Relaxed crystal structures

Sc7BCl12 (R-3), relaxed in PBE:
{"group": "R-3", "cell": {"a": 13.238, "c": 8.966}, "sites": [["Sc", "3a", 0, 0, 0], ["Sc", "18f", 0.044, 0.1624, 0.3528], ["B", "3b", 0, 0, 0.5], ["Cl", "18f", 0.0254, 0.5856, 0.1609], ["Cl", "18f", 0.0487, 0.1752, 0.8338]]}

YCr3(BO3)4 (R32), relaxed in PBE:
{"group": "R32", "cell": {"a": 9.526, "c": 7.546}, "sites": [["Y", "3a", 0, 0, 0], ["Cr", "9d", 0.5548, 0, 0], ["B", "3b", 0, 0, 0.5], ["B", "9e", 0.4439, 0, 0.5], ["O", "9e", 0.8547, 0, 0.5], ["O", "9e", 0.5898, 0, 0.5], ["O", "18f", 0.4536, 0.1486, 0.515]]}

Mn3(BO3)4 (R32), relaxed in PBE:
{"group": "R32", "cell": {"a": 9.348, "c": 7.431}, "sites": [["Mn", "9d", 0.5515, 0, 0], ["B", "3b", 0, 0, 0.5], ["B", "9e", 0.4429, 0, 0.5], ["O", "9e", 0.8516, 0, 0.5], ["O", "9e", 0.5917, 0, 0.5], ["O", "18f", 0.4474, 0.1455, 0.5387]]}

YCr3(BO3)3 (R32), relaxed in PBE:
{"group": "R32", "cell": {"a": 9.578, "c": 7.414}, "sites": [["Y", "3a", 0, 0, 0], ["Cr", "9d", 0.5558, 0, 0], ["B", "9e", 0.4457, 0, 0.5], ["O", "9e", 0.5905, 0, 0.5], ["O", "18f", 0.4552, 0.1477, 0.5195]]}

MnCr(BO3)2 (P-1), relaxed in PBE:
{"group": "P-1", "cell": {"a": 5.687, "b": 5.546, "c": 5.428, "alpha": 49.46, "beta": 50.11, "gamma": 48.37}, "sites": [["Mn", "1a", 0, 0, 0], ["Cr", "1h", 0.5, 0.5, 0.5], ["B", "2i", 0.2357, 0.2473, 0.2617], ["O", "2i", 0.524, 0.9434, 0.2679], ["O", "2i", 0.2385, 0.5519, 0.9589], ["O", "2i", 0.9376, 0.2574, 0.5574]]}

MnBO4 (I-4), relaxed in PBE:
{"group": "I-4", "cell": {"a": 4.622, "c": 7.09}, "sites": [["Mn", "2a", 0, 0, 0], ["B", "2c", 0, 0.5, 0.25], ["O", "8g", 0.1375, 0.2744, 0.1336]]}

LiCrBO4 (I-4), relaxed in PBE:
{"group": "I-4", "cell": {"a": 4.57, "c": 7.094}, "sites": [["Cr", "2a", 0, 0, 0], ["Li", "2b", 0, 0, 0.5], ["B", "2c", 0, 0.5, 0.25], ["O", "8g", 0.165, 0.2899, 0.1315]]}

NiB2O4 (C2/c), relaxed in PBE:
{"group": "C2/c", "cell": {"a": 9.36, "b": 5.568, "c": 4.442, "beta": 108.08}, "sites": [["Ni", "4e", 0.5, 0.8488, 0.25], ["B", "8f", 0.3152, 0.6076, 0.6292], ["O", "8f", 0.6454, 0.8498, 0.9823], ["O", "8f", 0.363, 0.5906, 0.9716]]}

YCr3B4S12 (R32), relaxed in PBE:
{"group": "R32", "cell": {"a": 11.778, "c": 9.184}, "sites": [["Y", "3a", 0, 0, 0], ["Cr", "9d", 0.5512, 0, 0], ["B", "3b", 0, 0, 0.5], ["B", "9e", 0.4457, 0, 0.5], ["S", "9e", 0.8458, 0, 0.5], ["S", "9e", 0.6002, 0, 0.5], ["S", "18f", 0.4628, 0.1604, 0.5206]]}
